Relaxed structures from a DFT study of interstitial O in amorphous In-Ga-Zn oxide (In:Ga:Zn = 4:1:1)

They can include metastable forms and reference structures, such as a clean host or a free molecule. Learned potentials proposed many of the starting structures, and made any amorphous part.

A periodic cell (Ga12In48O102Zn12), relaxed in r2SCAN:
174
Lattice="13.1748 0 0 0 13.1748 0 0 0 13.1748" pbc="T T T"
O 9.958 12.96 0.008
In 8.922 5.036 0.242
O 1.995 10.613 0.168
O 10.088 3.294 0.359
In 1.027 4.193 0.373
Ga 1.415 6.954 0.468
In 4.645 4.858 0.573
O 12.609 8.716 0.64
Ga 11.459 10.204 0.627
O 1.861 2.276 0.75
O 9.835 6.836 0.97
O 9.704 10.074 1
Zn 0.875 12.062 0.989
O 2.549 5.503 1.062
O 3.978 8.408 1.262
Ga 6.591 1.98 1.49
Ga 2.985 9.91 1.619
O 4.398 11.126 1.6
O 7.6 8.32 1.742
In 11.503 2.713 1.767
O 5.653 3.502 1.837
O 12.515 10.974 1.924
O 7.652 11.931 1.94
O 1.376 7.688 2.111
O 8.194 4.998 2.233
O 5.555 0.681 2.276
O 8.298 2.004 2.339
O 4.957 6.119 2.258
O 12.28 0.925 2.436
O 0.05 3.757 2.404
Ga 0.256 9.158 2.466
O 1.624 12.991 2.462
In 5.664 8.163 2.57
In 1.189 1.823 2.753
In 8.63 10.27 2.822
In 8.848 6.907 2.881
In 2.969 6.657 2.999
O 1.83 10.099 3.008
In 5.699 11.795 3.14
In 6.32 4.839 3.303
In 8.389 0.319 3.435
O 3.121 2.404 3.425
In 11.815 12.349 3.408
Zn 8.945 3.603 3.459
O 6.498 9.859 3.6
Ga 4.47 1.203 3.707
O 10.75 3.151 3.684
O 9.807 11.952 3.833
O 12.636 8.635 4.021
O 9.383 8.689 3.956
O 6.853 6.902 4.119
In 1.965 11.903 4.191
O 4.144 7.964 4.269
O 4.052 12.609 4.262
O 9.963 5.962 4.422
O 1.982 5.605 4.463
In 12.409 4.013 4.585
O 6.991 12.568 4.638
O 7.703 4.148 4.843
O 13.067 11.581 4.791
O 5.537 2.028 4.945
O 0.748 2.562 4.859
In 2.86 3.744 4.927
O 4.826 4.72 4.874
In 11.249 7.416 4.998
In 7.509 8.665 5.139
O 8.794 1.07 5.467
O 1.991 0.272 5.698
In 5.158 6.556 5.75
In 0.157 9.726 5.748
O 12.525 5.73 5.799
Zn 8.613 5.625 5.927
O 2.19 10.483 5.9
Zn 8.974 12.14 5.853
Zn 6.131 3.645 5.951
In 3.828 9.223 6.029
O 8.118 10.349 6.132
In 6.609 0.799 6.253
Ga 0.611 1.295 6.257
In 9.702 2.495 6.55
In 1.514 6.184 6.527
O 5.896 8.44 6.532
O 11.417 8.828 6.484
O 11.702 3.106 6.577
O 8.686 7.57 6.648
O 4.816 10.962 6.576
O 2.596 4.372 6.832
In 3.494 12.549 6.761
O 12.255 0.435 6.87
O 3.527 7.254 6.961
O 0.836 8.069 7.001
O 6.62 5.655 7.085
O 10.194 11.494 7.278
O 9.336 4.387 7.361
In 9.585 9.442 7.358
O 4.901 0.629 7.481
O 7.633 12.643 7.496
O 6.703 2.72 7.563
In 6.569 10.862 7.574
In 11.741 4.819 7.76
O 13.165 10.359 7.921
O 0.945 1.985 7.953
In 7.11 7.521 8.104
In 11.957 12.009 8.18
O 9.938 1.356 8.404
In 12.405 8.227 8.371
O 0.602 5.385 8.501
In 12.111 1.778 8.583
Zn 5.053 2.179 8.568
In 1.813 3.674 8.626
In 7.562 4.378 8.619
O 11.2 6.53 8.603
Ga 1.685 10.375 8.604
O 2.527 12.059 8.595
O 3.254 9.431 8.731
Zn 9.094 12.527 8.71
Ga 3.828 7.671 8.786
O 7.682 9.497 8.814
O 10.48 8.913 9.172
O 3.576 3.071 9.45
O 11.844 3.575 9.542
O 5.529 7.76 9.531
O 8.098 6.319 9.603
O 2.94 6.362 9.639
O 5.831 11.431 9.601
O 12.717 0.095 9.78
Zn 3.918 11.026 9.908
O 10.521 11.894 9.929
Ga 9.074 1.662 10.017
O 5.864 4.592 10.003
In 10.012 6.867 10.197
O 8.285 3.25 10.296
O 8.126 0.119 10.36
O 5.551 1.458 10.424
O 13.114 8.072 10.369
O 1.289 10.736 10.416
In 1.544 12.832 10.391
In 1.026 6.341 10.542
Ga 6.321 12.978 10.568
In 3.787 4.767 10.74
In 6.551 9.646 10.683
In 10.216 10.066 10.826
O 1.768 1.631 11.003
Zn 3.695 1.756 11.15
In 6.456 6.314 11.082
O 3.543 12.654 11.225
O 10.442 1.627 11.278
O 1.72 4.592 11.399
In 6.513 3.094 11.518
In 11.216 3.587 11.506
O 4.571 9.812 11.577
In 11.457 12.898 11.597
O 10.352 5.442 11.752
O 10.307 8.182 11.834
O 8.348 10.354 11.761
O 7.043 8.05 11.944
In 0.653 9.498 11.911
O 4.571 6.271 12.142
O 11.862 10.726 12.075
O 4.468 3.34 12.243
O 2.01 7.853 12.175
O 6.239 12.239 12.284
Zn 4.002 8.126 12.417
Ga 0.861 1.575 12.579
O 7.053 4.908 12.596
O 0.206 13.035 12.571
O 12.649 2.832 12.828
In 4.302 11.568 12.785
O 7.309 1.769 12.971
O 13.118 6.005 13.017
Zn 9.239 1.588 13.095
Zn 11.476 7.015 13.081
In 8.648 8.483 13.144
In 8.145 11.981 13.072

A periodic cell (Ga12In48O103Zn12, charge -1, net moment 1 μB), relaxed in r2SCAN:
175
Lattice="13.1748 0 0 0 13.1748 0 0 0 13.1748" pbc="T T T"
O 4.476 0.812 0.018
O 2.015 10.688 0.121
In 8.986 5 0.207
Zn 9.091 1.671 0.31
O 10.223 3.302 0.366
Ga 1.406 6.961 0.431
In 4.493 4.903 0.499
O 12.645 8.717 0.626
Ga 11.486 10.193 0.614
In 0.731 4.2 0.751
O 1.763 2.347 0.939
O 9.833 6.831 0.95
Ga 5.768 1.782 1.041
O 2.444 5.445 1.028
O 9.724 10.09 0.995
Zn 0.827 12.069 1.009
O 3.936 8.414 1.231
O 7.532 8.283 1.649
Ga 3.001 9.962 1.563
O 4.425 11.157 1.57
O 5.414 3.45 1.717
O 12.488 10.97 1.946
O 7.607 11.95 1.891
O 1.319 7.583 2.127
In 11.15 2.512 2.175
O 8.158 4.926 2.18
O 4.894 6.094 2.217
O 9.059 1.909 2.333
Ga 0.254 9.103 2.449
In 5.62 8.146 2.525
O 1.646 12.942 2.48
O 5.843 0.812 2.606
O 12.892 3.715 2.556
O 12.271 0.895 2.712
In 8.752 6.896 2.801
In 8.626 10.32 2.798
In 1.152 1.73 2.888
O 1.819 10.063 2.945
In 2.919 6.596 3.026
In 6.231 4.724 3.18
In 5.687 11.759 3.168
In 8.196 0.414 3.388
O 3.12 2.357 3.467
Zn 9.006 3.758 3.53
In 11.728 12.247 3.485
O 6.505 9.835 3.556
O 9.703 11.965 3.82
Ga 4.458 1.176 3.854
O 9.363 8.672 3.866
O 6.817 6.892 4.048
O 12.579 8.607 3.984
O 10.67 3.127 4.227
O 4.12 7.94 4.221
In 1.922 11.851 4.208
O 9.853 5.934 4.334
O 4.033 12.559 4.253
O 1.925 5.504 4.468
O 7.555 4.08 4.735
In 12.502 4.051 4.705
O 6.942 12.577 4.682
O 4.786 4.715 4.829
O 13.042 11.528 4.829
O 0.796 2.56 4.922
In 2.881 3.666 5.034
In 11.137 7.41 4.952
In 7.53 8.648 5.09
O 5.25 1.991 5.271
O 8.727 1.096 5.453
O 2.019 0.298 5.66
In 5.195 6.552 5.672
In 0.131 9.657 5.728
O 12.445 5.809 5.797
O 2.172 10.417 5.835
Zn 8.96 12.149 5.801
Zn 8.563 5.578 5.875
Zn 6.082 3.669 5.979
In 3.835 9.211 5.971
O 8.134 10.337 6.076
In 9.943 2.457 6.341
In 6.673 0.846 6.354
Ga 0.674 1.305 6.363
In 1.519 6.172 6.548
O 5.918 8.419 6.483
O 11.397 8.794 6.454
O 4.833 10.943 6.494
O 8.723 7.564 6.572
O 11.899 3.116 6.717
In 3.575 12.594 6.7
O 12.276 0.466 6.876
O 2.502 4.326 6.911
O 3.561 7.246 6.904
O 6.675 5.632 6.998
O 0.866 8.078 6.991
O 9.375 4.323 7.221
O 10.239 11.507 7.223
In 9.595 9.469 7.344
In 6.579 10.858 7.523
O 7.693 12.6 7.479
O 6.665 2.728 7.583
O 5.029 0.451 7.66
In 11.726 4.867 7.79
O 13.14 10.32 7.904
In 7.163 7.503 8.045
O 1.001 1.92 8.091
In 12.005 12.02 8.158
O 9.961 1.38 8.325
In 12.403 8.211 8.346
O 2.336 12.135 8.327
O 0.57 5.533 8.425
Ga 1.696 10.41 8.504
Zn 5.003 2.144 8.562
In 7.658 4.334 8.56
O 11.122 6.575 8.583
O 3.302 9.488 8.648
In 12.103 1.792 8.668
Ga 3.899 7.726 8.705
O 7.731 9.482 8.737
Zn 9.165 12.556 8.665
In 1.69 3.702 8.81
O 10.493 8.954 9.17
O 3.581 3.049 9.388
O 8.137 6.286 9.519
O 5.589 7.798 9.47
O 11.989 3.656 9.552
O 3.013 6.492 9.625
O 5.894 11.375 9.564
O 12.792 0.07 9.787
O 5.928 4.611 9.921
O 10.569 11.935 9.912
Ga 9.148 1.652 9.991
Zn 3.965 10.839 9.962
In 9.991 6.92 10.213
In 1.675 12.926 10.167
O 8.15 0.133 10.313
O 8.368 3.252 10.271
O 1.397 10.771 10.34
O 5.615 1.492 10.416
In 1.071 6.406 10.438
O 13.128 8.118 10.35
Ga 6.325 12.984 10.446
In 3.846 4.774 10.572
In 6.626 9.643 10.637
In 10.259 10.12 10.818
O 1.716 4.524 10.904
O 10.654 1.655 11.049
In 6.488 6.309 11.028
O 3.627 12.495 10.952
O 1.939 1.545 11.155
Zn 3.841 1.708 11.349
In 6.591 3.134 11.463
In 11.282 3.605 11.509
O 4.672 9.822 11.631
In 11.5 12.968 11.607
O 10.397 5.475 11.735
O 7.24 8.02 11.776
O 10.363 8.233 11.838
In 0.699 9.57 11.841
O 8.375 10.401 11.753
O 4.588 6.309 12.08
O 11.904 10.765 12.079
O 4.526 3.454 12.154
O 2.011 7.879 12.161
O 6.242 12.333 12.224
Zn 4.012 8.153 12.383
O 7.146 4.932 12.516
Ga 0.918 1.621 12.645
O 12.796 2.934 12.697
O 0.109 13.151 12.74
In 4.263 11.734 12.761
O 13.126 5.979 13.009
Zn 11.484 7.002 13.042
In 8.145 12.06 13.015
O 7.214 1.846 13.064
In 8.686 8.507 13.13
O 9.902 13.1 13.108

A periodic cell (Ga12In48O103Zn12, charge -1, net moment 1 μB), relaxed in HSE06:
175
Lattice="13.1748 0 0 0 13.1748 0 0 0 13.1748" pbc="T T T"
O 4.514 0.861 0.031
In 8.997 4.979 0.217
O 1.898 10.619 0.152
Zn 9.104 1.653 0.272
O 10.234 3.292 0.408
Ga 1.413 6.93 0.417
In 4.466 4.913 0.494
Ga 11.457 10.19 0.631
O 12.599 8.707 0.651
In 0.686 4.201 0.825
O 9.813 6.822 0.944
O 1.701 2.351 0.988
O 2.431 5.423 1.035
O 9.683 10.101 0.979
Zn 0.795 12.059 1.004
Ga 5.817 1.839 1.072
O 3.972 8.466 1.218
Ga 2.981 9.978 1.538
O 4.39 11.2 1.548
O 7.538 8.282 1.639
O 5.412 3.496 1.724
O 7.608 11.933 1.901
O 12.452 10.956 1.965
O 1.364 7.621 2.087
In 11.115 2.494 2.212
O 8.151 4.94 2.177
O 4.876 6.123 2.195
O 9.025 1.883 2.33
Ga 0.264 9.11 2.445
In 5.633 8.157 2.511
O 1.587 12.931 2.5
O 5.831 0.82 2.596
O 12.841 3.705 2.593
O 12.236 0.895 2.759
In 8.76 6.901 2.802
In 8.615 10.313 2.805
In 1.128 1.711 2.914
O 1.828 10.069 2.945
In 2.928 6.633 3.014
In 5.684 11.765 3.146
In 6.224 4.786 3.172
In 8.207 0.386 3.398
O 3.1 2.328 3.5
Zn 8.924 3.682 3.493
O 6.492 9.842 3.545
In 11.736 12.234 3.505
O 9.71 11.96 3.821
Ga 4.457 1.16 3.865
O 9.343 8.686 3.853
O 6.817 6.905 4.029
O 12.623 8.59 3.992
O 10.61 3.131 4.229
O 4.136 7.949 4.204
In 1.935 11.841 4.207
O 4.037 12.541 4.228
O 9.873 5.984 4.334
O 1.957 5.541 4.452
In 12.445 4.002 4.725
O 7.54 4.126 4.72
O 6.933 12.573 4.665
O 4.787 4.741 4.812
O 13.053 11.51 4.828
O 0.782 2.549 4.926
In 11.193 7.397 4.947
In 2.884 3.703 4.992
In 7.531 8.65 5.083
O 5.287 1.993 5.239
O 8.713 1.105 5.452
O 2.038 0.256 5.691
In 5.188 6.56 5.678
In 0.153 9.658 5.737
O 12.457 5.772 5.782
O 2.192 10.405 5.809
Zn 8.964 12.144 5.807
Zn 8.571 5.595 5.855
In 3.855 9.22 5.916
Zn 6.082 3.67 5.953
O 8.134 10.332 6.076
In 6.658 0.836 6.335
Ga 0.7 1.287 6.355
In 9.889 2.478 6.359
O 11.394 8.789 6.441
In 1.517 6.176 6.517
O 5.922 8.417 6.453
O 8.707 7.576 6.572
O 4.806 10.916 6.583
O 11.847 3.114 6.706
In 3.537 12.546 6.778
O 12.322 0.443 6.897
O 2.554 4.359 6.871
O 3.559 7.3 6.889
O 6.653 5.651 7
O 0.829 8.052 6.977
O 9.339 4.332 7.213
O 10.25 11.502 7.235
In 9.598 9.467 7.33
In 6.596 10.871 7.524
O 7.696 12.605 7.455
O 5.012 0.454 7.619
O 6.66 2.734 7.564
In 11.748 4.856 7.793
O 13.148 10.322 7.9
O 1.003 1.984 8.045
In 7.159 7.513 8.033
In 12.014 12.017 8.181
O 9.992 1.386 8.322
In 12.385 8.214 8.335
O 0.589 5.5 8.382
O 2.346 12.113 8.436
In 7.629 4.351 8.54
In 12.133 1.8 8.629
Zn 5.038 2.116 8.57
O 11.158 6.551 8.614
Ga 1.656 10.405 8.615
Zn 9.185 12.572 8.649
Ga 3.91 7.755 8.691
O 7.725 9.488 8.721
In 1.764 3.72 8.754
O 3.241 9.48 8.77
O 10.488 8.938 9.152
O 3.612 3.036 9.403
O 11.919 3.632 9.534
O 8.135 6.299 9.506
O 5.597 7.815 9.45
O 3.048 6.481 9.576
O 5.928 11.394 9.575
O 12.786 0.111 9.79
O 5.927 4.633 9.92
O 10.596 11.913 9.914
Ga 9.171 1.688 9.97
Zn 4.015 10.867 9.957
O 8.332 3.253 10.223
In 9.99 6.879 10.212
O 8.192 0.16 10.257
O 13.16 8.105 10.318
In 1.639 12.877 10.289
O 5.63 1.469 10.442
In 1.111 6.415 10.356
O 1.232 10.79 10.395
Ga 6.404 12.986 10.473
In 3.863 4.793 10.562
In 6.657 9.642 10.623
O 1.74 4.543 10.828
In 10.29 10.091 10.804
In 6.499 6.316 11.026
O 3.598 12.437 11.028
O 10.597 1.671 11.127
O 1.946 1.511 11.203
Zn 3.831 1.773 11.29
In 6.594 3.154 11.451
In 11.294 3.602 11.508
O 4.728 9.824 11.637
In 11.481 12.971 11.596
O 10.389 5.445 11.737
O 8.415 10.367 11.722
O 7.236 8.022 11.771
O 10.359 8.199 11.82
In 0.664 9.526 11.882
O 4.535 3.485 12.142
O 4.598 6.312 12.077
O 11.873 10.75 12.102
O 2.008 7.852 12.15
O 6.353 12.316 12.227
Zn 4.021 8.164 12.384
O 7.189 4.94 12.481
Ga 0.901 1.64 12.668
O 12.832 2.99 12.662
O 0.081 13.172 12.738
In 4.416 11.725 12.751
O 7.223 1.912 13.067
O 13.105 5.963 13.089
Zn 11.477 6.996 13.067
In 8.688 8.478 13.118
In 8.214 11.956 13.055
O 9.906 13.073 13.111

A periodic cell (Ga12In48O103Zn12, charge -2), relaxed in r2SCAN:
175
Lattice="13.1748 0 0 0 13.1748 0 0 0 13.1748" pbc="T T T"
O 4.363 0.792 0.162
In 8.984 4.988 0.201
O 1.912 10.635 0.16
Zn 9.028 1.666 0.321
O 10.202 3.273 0.34
Ga 1.407 6.965 0.425
In 4.48 4.88 0.504
Ga 11.495 10.193 0.62
O 12.593 8.692 0.676
In 0.686 4.223 0.767
Ga 5.668 1.723 1.028
O 1.703 2.388 0.968
O 2.434 5.449 1.024
O 9.825 6.822 0.95
O 9.724 10.114 0.99
Zn 0.818 12.079 0.997
O 3.906 8.39 1.262
Ga 2.988 9.969 1.543
O 7.544 8.295 1.647
O 4.446 11.113 1.591
O 5.406 3.429 1.717
O 7.606 11.941 1.883
O 12.481 10.98 1.957
O 1.301 7.585 2.119
In 11.127 2.508 2.165
O 8.155 4.917 2.182
O 4.908 6.092 2.214
O 9.049 1.903 2.334
O 12.806 3.777 2.546
In 5.628 8.151 2.522
Ga 0.251 9.111 2.451
O 1.62 12.923 2.492
O 5.886 0.815 2.646
O 12.262 0.906 2.714
In 8.742 6.887 2.801
In 8.624 10.317 2.801
In 1.157 1.711 2.888
In 2.934 6.64 2.995
O 1.834 10.05 2.969
In 6.218 4.698 3.175
In 5.68 11.746 3.2
In 8.154 0.42 3.384
O 3.126 2.352 3.463
Zn 8.986 3.745 3.534
In 11.721 12.258 3.487
O 6.518 9.829 3.564
O 9.696 11.969 3.819
Ga 4.473 1.183 3.857
O 9.366 8.666 3.865
O 6.819 6.894 4.05
O 12.574 8.616 3.988
O 10.643 3.111 4.235
O 4.134 7.953 4.229
In 1.918 11.844 4.219
O 9.843 5.934 4.343
O 4.022 12.569 4.25
O 1.938 5.538 4.424
O 7.54 4.078 4.74
In 12.468 4.052 4.693
O 6.947 12.552 4.703
O 4.787 4.709 4.841
O 13.033 11.538 4.838
O 0.774 2.564 4.888
In 11.123 7.421 4.947
In 2.864 3.693 4.992
In 7.531 8.641 5.101
O 5.251 1.979 5.292
O 8.709 1.103 5.448
O 2.019 0.318 5.646
In 5.197 6.555 5.673
In 0.113 9.666 5.728
O 12.439 5.817 5.779
Zn 8.944 12.14 5.794
Zn 8.552 5.577 5.886
O 2.159 10.427 5.881
Zn 6.074 3.662 6
In 3.832 9.215 5.989
O 8.134 10.326 6.086
In 9.935 2.459 6.339
In 6.682 0.845 6.376
Ga 0.674 1.325 6.356
O 4.844 10.961 6.435
In 1.496 6.188 6.506
O 5.916 8.424 6.497
O 11.39 8.797 6.457
O 8.719 7.562 6.585
O 11.896 3.124 6.701
In 3.59 12.617 6.686
O 2.402 4.328 6.85
O 12.281 0.477 6.872
O 3.556 7.236 6.898
O 6.673 5.637 7.005
O 0.862 8.088 6.964
O 9.367 4.323 7.229
O 10.254 11.508 7.214
In 9.59 9.473 7.36
In 6.557 10.843 7.531
O 7.697 12.577 7.475
O 6.672 2.722 7.602
O 5.043 0.441 7.681
In 11.729 4.871 7.779
O 13.154 10.317 7.919
O 0.99 1.942 8.084
In 7.16 7.515 8.068
In 12.028 12.025 8.147
O 9.966 1.38 8.296
In 12.418 8.199 8.339
O 2.3 12.195 8.28
O 0.559 5.583 8.418
Ga 1.739 10.445 8.437
Zn 4.993 2.119 8.606
In 7.651 4.337 8.577
O 11.112 6.576 8.569
O 3.333 9.497 8.603
In 12.103 1.787 8.682
Ga 3.901 7.722 8.7
Zn 9.181 12.538 8.655
In 1.67 3.736 8.787
O 7.736 9.491 8.759
O 3.596 3.167 9.245
O 10.514 8.944 9.163
O 12.001 3.669 9.534
O 8.139 6.291 9.534
O 5.583 7.782 9.473
O 5.839 11.351 9.527
O 3.017 6.503 9.639
O 12.84 0.058 9.783
O 5.946 4.608 9.942
O 10.604 11.93 9.905
Ga 9.149 1.649 9.962
Zn 3.9 10.761 10.098
In 10 6.907 10.214
In 1.737 12.954 10.159
O 8.153 0.134 10.257
O 8.377 3.244 10.285
O 13.136 8.139 10.345
O 1.524 10.759 10.313
In 1.079 6.419 10.445
Ga 6.329 12.953 10.414
O 5.595 1.46 10.451
In 3.843 4.752 10.565
In 6.641 9.728 10.703
In 10.335 10.102 10.81
O 1.706 4.526 10.883
O 10.7 1.645 10.963
In 6.475 6.325 11.039
O 3.653 12.488 10.997
O 1.991 1.575 11.157
In 6.584 3.118 11.476
In 11.269 3.597 11.487
Zn 3.886 1.587 11.591
In 11.531 12.979 11.593
O 10.386 5.459 11.73
O 4.673 9.814 11.689
O 8.479 10.357 11.744
O 7.209 8.045 11.798
O 10.391 8.212 11.839
In 0.738 9.589 11.811
O 4.518 3.45 12.146
O 4.579 6.297 12.094
O 11.953 10.761 12.086
O 6.385 12.101 12.097
O 2.014 7.876 12.154
Zn 4.025 8.143 12.4
O 7.145 4.932 12.516
Ga 0.941 1.655 12.631
O 0.124 0.009 12.736
O 12.8 2.955 12.66
In 4.425 11.91 12.844
O 13.124 5.992 12.99
In 8.219 12.01 13.018
O 7.167 1.812 13.069
Zn 11.491 7.018 13.072
In 8.701 8.503 13.118
O 9.927 13.13 13.085

A periodic cell (Ga12In48O103Zn12, charge -2), relaxed in HSE06:
175
Lattice="13.1748 0 0 0 13.1748 0 0 0 13.1748" pbc="T T T"
O 4.403 0.82 0.164
In 8.991 4.972 0.211
O 1.84 10.589 0.185
Zn 9.054 1.654 0.292
O 10.222 3.276 0.388
Ga 1.422 6.935 0.403
In 4.47 4.888 0.496
Ga 11.461 10.2 0.64
O 12.575 8.708 0.67
In 0.65 4.228 0.831
O 9.817 6.812 0.947
Ga 5.701 1.756 1.034
O 1.649 2.39 1.012
O 2.429 5.427 1.021
O 9.686 10.107 0.995
Zn 0.789 12.071 0.989
O 3.934 8.417 1.252
Ga 2.986 9.976 1.519
O 7.532 8.248 1.618
O 4.433 11.136 1.569
O 5.402 3.458 1.719
O 7.614 11.929 1.9
O 12.448 10.975 1.972
O 1.33 7.607 2.079
In 11.106 2.498 2.203
O 8.15 4.926 2.177
O 4.893 6.106 2.195
O 9.034 1.879 2.338
Ga 0.268 9.118 2.44
In 5.643 8.148 2.507
O 1.58 12.913 2.5
O 5.893 0.818 2.636
O 12.765 3.778 2.579
O 12.243 0.91 2.755
In 8.747 6.888 2.799
In 8.63 10.331 2.827
In 1.146 1.69 2.912
In 2.942 6.67 2.972
O 1.844 10.053 2.951
In 6.213 4.74 3.163
In 5.688 11.746 3.172
In 8.15 0.407 3.394
O 3.114 2.318 3.499
Zn 8.916 3.672 3.496
O 6.519 9.828 3.542
In 11.734 12.253 3.508
O 9.348 8.679 3.848
O 9.709 11.977 3.824
Ga 4.481 1.159 3.864
O 6.821 6.901 4.035
O 12.613 8.611 3.989
O 10.595 3.119 4.238
O 4.149 7.952 4.204
In 1.942 11.832 4.204
O 4.039 12.543 4.224
O 9.863 5.985 4.339
O 1.963 5.571 4.399
In 12.425 4.011 4.711
O 7.53 4.116 4.723
O 6.944 12.54 4.691
O 4.789 4.732 4.821
O 13.053 11.524 4.829
O 0.763 2.55 4.889
In 2.872 3.729 4.945
In 11.175 7.418 4.933
In 7.536 8.639 5.09
O 5.299 1.983 5.25
O 8.691 1.113 5.45
O 2.042 0.267 5.675
In 5.188 6.559 5.676
In 0.143 9.673 5.737
O 12.448 5.787 5.762
O 2.19 10.41 5.813
Zn 8.946 12.14 5.798
Zn 8.558 5.593 5.861
In 3.852 9.219 5.915
Zn 6.078 3.662 5.974
O 8.134 10.322 6.082
Ga 0.702 1.299 6.34
In 6.659 0.832 6.359
In 9.883 2.481 6.351
O 11.388 8.796 6.441
In 1.482 6.194 6.468
O 5.924 8.417 6.458
O 8.707 7.574 6.582
O 4.806 10.92 6.559
O 11.844 3.129 6.694
O 2.464 4.377 6.802
In 3.533 12.548 6.781
O 12.324 0.452 6.884
O 3.556 7.308 6.889
O 6.649 5.648 7
O 0.822 8.064 6.952
O 9.332 4.332 7.215
O 10.261 11.508 7.228
In 9.594 9.473 7.343
In 6.581 10.857 7.536
O 7.696 12.586 7.458
O 5.012 0.439 7.634
O 6.663 2.72 7.581
In 11.736 4.869 7.784
O 13.155 10.32 7.908
O 0.993 2.005 8.025
In 7.156 7.516 8.047
In 12.034 12.028 8.175
O 9.995 1.389 8.301
In 12.392 8.207 8.328
O 0.571 5.543 8.37
O 2.285 12.157 8.399
In 12.133 1.808 8.625
Zn 5.013 2.09 8.608
In 7.621 4.343 8.552
O 11.143 6.559 8.611
Ga 1.667 10.434 8.624
Zn 9.202 12.564 8.636
In 1.743 3.757 8.716
Ga 3.904 7.755 8.697
O 7.731 9.489 8.735
O 3.24 9.489 8.798
O 3.623 3.16 9.24
O 10.5 8.94 9.151
O 11.915 3.646 9.518
O 8.134 6.288 9.501
O 5.593 7.804 9.451
O 3.053 6.48 9.59
O 5.904 11.375 9.56
O 12.813 0.126 9.784
O 5.942 4.619 9.939
O 10.624 11.915 9.909
Ga 9.174 1.685 9.952
Zn 4.012 10.783 10.103
O 8.197 0.159 10.22
O 8.338 3.245 10.235
In 9.978 6.88 10.217
O -0.001 8.124 10.308
In 1.681 12.916 10.282
In 1.117 6.423 10.357
O 1.251 10.819 10.403
Ga 6.41 12.968 10.45
O 5.604 1.441 10.461
In 3.854 4.75 10.553
In 6.681 9.685 10.674
O 1.72 4.542 10.809
In 10.337 10.087 10.802
In 6.484 6.315 11.03
O 10.628 1.666 11.072
O 3.6 12.407 11.064
O 2.009 1.544 11.209
In 6.59 3.132 11.465
In 11.284 3.602 11.492
Zn 3.901 1.605 11.605
In 11.507 12.987 11.587
O 10.374 5.438 11.73
O 7.294 8.008 11.733
O 4.767 9.806 11.697
O 8.485 10.34 11.734
O 10.391 8.192 11.822
In 0.676 9.538 11.874
O 4.529 3.473 12.136
O 4.596 6.3 12.087
O 2.015 7.863 12.143
O 11.892 10.763 12.114
O 6.449 12.17 12.144
Zn 4.037 8.156 12.396
O 7.182 4.934 12.486
O 12.839 3.011 12.631
O 0.1 0.029 12.73
Ga 0.926 1.675 12.652
In 4.504 11.95 12.857
O 7.189 1.886 13.076
O 13.109 5.981 13.057
Zn 11.485 7.009 13.08
In 8.708 8.473 13.116
In 8.265 11.938 13.063
O 9.927 13.098 13.103
